Relaxed structures: P-3m1 PtTe2(0001) on Pm-3m Cu3Au(111)

7 cells of PtTe2(0001) on 4 of Cu3Au(111), with [41-50] along [10-1]; the film is strained by −1.5% and −1.5% in the plane and +2.6% along its normal. The learned potential PET-MAD placed the film on the substrate, for up to three pairs of terminations. DFT then relaxed up to 6 Å on each side of the interface, with the rest of the substrate held and the rest of the film rigid, and the same atoms of each slab alone.

The interface (24 Au, 72 Cu, 21 Pt and 42 Te atoms), relaxed in r2SCAN+rVV10:
159
Lattice="10.5386 0 0 -5.2693 9.1267 0 0 0 40.32" pbc="T T F"
Au 2.637 1.525 6.681
Au 7.906 1.525 6.681
Au 0.002 6.088 6.681
Au 5.271 6.088 6.681
Cu 0.002 1.471 6.796
Cu 5.271 1.471 6.796
Cu -1.36 3.833 6.796
Cu 1.362 3.831 6.797
Cu 3.909 3.833 6.796
Cu 6.631 3.831 6.797
Cu -2.633 6.034 6.796
Cu 2.636 6.034 6.796
Cu -3.995 8.397 6.796
Cu -1.273 8.395 6.797
Cu 1.275 8.397 6.796
Cu 3.997 8.395 6.797
Cu 1.331 0.769 8.88
Cu 3.94 0.771 8.881
Cu 6.6 0.769 8.88
Cu 9.209 0.771 8.881
Au 0.002 3.044 8.897
Cu 2.636 3.032 8.879
Au 5.271 3.044 8.897
Cu 7.905 3.032 8.879
Cu -1.304 5.333 8.88
Cu 1.305 5.335 8.881
Cu 3.965 5.333 8.88
Cu 6.575 5.335 8.881
Au -2.633 7.608 8.897
Cu 0.001 7.595 8.879
Au 2.637 7.608 8.897
Cu 5.27 7.595 8.879
Au 0.001 0.002 11.015
Cu 2.635 0.004 11.018
Au 5.27 0.002 11.015
Cu 7.904 0.004 11.018
Cu 1.32 2.282 11.018
Cu 3.948 2.281 11.017
Cu 6.589 2.282 11.018
Cu 9.218 2.281 11.017
Au -2.634 4.565 11.015
Cu 0 4.567 11.018
Au 2.635 4.565 11.015
Cu 5.269 4.567 11.018
Cu -1.315 6.845 11.018
Cu 1.314 6.845 11.017
Cu 3.954 6.845 11.018
Cu 6.583 6.845 11.017
Cu 5.264 1.525 13.148
Cu -2.644 6.085 13.149
Cu -0.008 1.529 13.153
Au 2.627 1.52 13.16
Au 7.896 1.526 13.164
Cu -1.319 3.801 13.155
Cu 1.307 3.807 13.156
Cu 3.937 3.809 13.152
Cu 6.588 3.81 13.168
Au -0.002 6.088 13.156
Cu 2.628 6.088 13.173
Au 5.263 6.085 13.152
Cu -3.965 8.37 13.158
Cu -1.325 8.369 13.15
Cu 1.311 8.372 13.15
Cu 3.945 8.368 13.159
Cu 1.279 0.767 15.303
Cu 3.919 0.771 15.298
Cu 6.557 0.779 15.306
Cu 9.205 0.769 15.285
Cu 7.868 3.043 15.332
Au -0.033 3.052 15.31
Cu 2.602 3.066 15.281
Au 5.234 3.052 15.286
Cu -1.359 5.32 15.269
Cu 1.277 5.336 15.319
Cu 3.93 5.344 15.306
Cu 6.547 5.337 15.313
Au -2.663 7.608 15.287
Cu -0.023 7.614 15.287
Au 2.602 7.63 15.311
Cu 5.235 7.6 15.306
Au 5.234 0.013 17.424
Cu 2.592 0.051 17.394
Cu 7.87 0.095 17.42
Cu 1.308 2.271 17.415
Cu 3.87 2.272 17.4
Cu 9.17 2.293 17.44
Cu -0.038 4.606 17.427
Au 2.622 4.557 17.445
Cu 5.234 4.605 17.43
Cu -1.28 6.825 17.37
Cu 1.263 6.831 17.434
Cu 3.927 6.853 17.44
Cu 6.534 6.853 17.423
Au 5.224 9.124 17.449
Cu 6.559 2.293 17.456
Au 7.854 4.604 17.453
Te 8.794 1.052 19.853
Te 2.023 2.322 19.909
Te 5.78 3.601 19.856
Te -0.969 4.951 19.895
Te 2.778 6.289 19.856
Te -3.962 7.533 19.921
Te -0.229 8.86 20.07
Pt 8.04 3.217 21.341
Pt 5.04 5.813 21.331
Pt 0.519 0.59 21.35
Pt 4.276 1.913 21.391
Pt 1.288 4.522 21.351
Pt -1.734 7.109 21.403
Pt 2.03 8.438 21.395
Te -0.233 2.773 22.701
Te 3.539 4.099 22.724
Te 7.282 5.37 22.727
Te 4.286 7.984 22.721
Te 2.756 0.165 22.768
Te 6.547 1.507 22.754
Te 0.543 6.671 22.759
Te 8.776 1.055 25.348
Te 2.002 2.359 25.348
Te 5.765 3.662 25.348
Te -1.009 4.966 25.348
Te 2.754 6.27 25.348
Te -4.02 7.574 25.348
Te -0.257 8.878 25.348
Pt 0.493 0.619 26.745
Pt 4.257 1.923 26.745
Pt 8.021 3.227 26.745
Pt 1.246 4.53 26.745
Pt 5.01 5.834 26.745
Pt -1.765 7.138 26.745
Pt 1.999 8.442 26.745
Te 2.751 0.184 28.141
Te 6.515 1.488 28.141
Te -0.26 2.791 28.141
Te 3.504 4.095 28.141
Te 7.267 5.399 28.141
Te 0.493 6.703 28.141
Te 4.256 8.007 28.141
Te 8.783 1.053 30.849
Te 2.008 2.357 30.849
Te 5.772 3.661 30.849
Te -1.003 4.964 30.849
Te 2.761 6.268 30.849
Te -4.014 7.572 30.849
Te -0.25 8.876 30.849
Pt 0.502 0.618 32.238
Pt 4.266 1.921 32.238
Pt 8.03 3.225 32.238
Pt 1.255 4.529 32.238
Pt 5.019 5.833 32.238
Pt -1.756 7.137 32.238
Pt 2.008 8.441 32.238
Te 2.76 0.182 33.654
Te 6.523 1.486 33.654
Te -0.251 2.789 33.654
Te 3.512 4.093 33.654
Te 7.276 5.397 33.654
Te 0.501 6.701 33.654
Te 4.265 8.005 33.654

The strained slab of P-3m1 PtTe2(0001) alone (21 Pt and 42 Te atoms), relaxed in r2SCAN+rVV10:
63
Lattice="10.5386 0 0 -5.2693 9.1267 0 0 0 26.88" pbc="T T F"
Te 8.796 1.011 6.56
Te 2.021 2.315 6.56
Te 5.785 3.618 6.56
Te -0.99 4.922 6.56
Te 2.774 6.226 6.56
Te -4.001 7.53 6.56
Te -0.237 8.834 6.559
Pt 0.518 0.581 7.978
Pt 4.282 1.885 7.978
Pt 8.046 3.189 7.978
Pt 1.271 4.492 7.978
Pt 5.034 5.796 7.978
Pt -1.74 7.1 7.978
Pt 2.023 8.404 7.978
Te 2.777 0.149 9.344
Te 6.541 1.453 9.344
Te -0.234 2.757 9.344
Te 3.53 4.061 9.344
Te 7.293 5.365 9.344
Te 0.518 6.668 9.344
Te 4.282 7.973 9.344
Te 8.789 1.027 12.047
Te 2.014 2.331 12.047
Te 5.778 3.635 12.047
Te -0.997 4.939 12.047
Te 2.767 6.243 12.047
Te -4.008 7.546 12.047
Te -0.244 8.85 12.047
Pt 0.506 0.592 13.443
Pt 4.27 1.895 13.443
Pt 8.034 3.199 13.443
Pt 1.259 4.503 13.443
Pt 5.023 5.807 13.443
Pt -1.752 7.111 13.443
Pt 2.012 8.415 13.443
Te 2.764 0.156 14.839
Te 6.527 1.46 14.839
Te -0.247 2.764 14.839
Te 3.517 4.068 14.839
Te 7.28 5.372 14.839
Te 0.505 6.675 14.839
Te 4.269 7.979 14.839
Te 8.796 1.025 17.547
Te 2.021 2.329 17.547
Te 5.785 3.633 17.547
Te -0.99 4.937 17.547
Te 2.774 6.241 17.547
Te -4.001 7.545 17.547
Te -0.237 8.848 17.547
Pt 0.515 0.59 18.937
Pt 4.279 1.894 18.937
Pt 8.042 3.198 18.937
Pt 1.268 4.502 18.937
Pt 5.031 5.806 18.937
Pt -1.743 7.109 18.937
Pt 2.02 8.413 18.937
Te 2.772 0.155 20.353
Te 6.536 1.458 20.353
Te -0.239 2.762 20.353
Te 3.525 4.066 20.353
Te 7.289 5.37 20.353
Te 0.514 6.673 20.353
Te 4.278 7.977 20.353
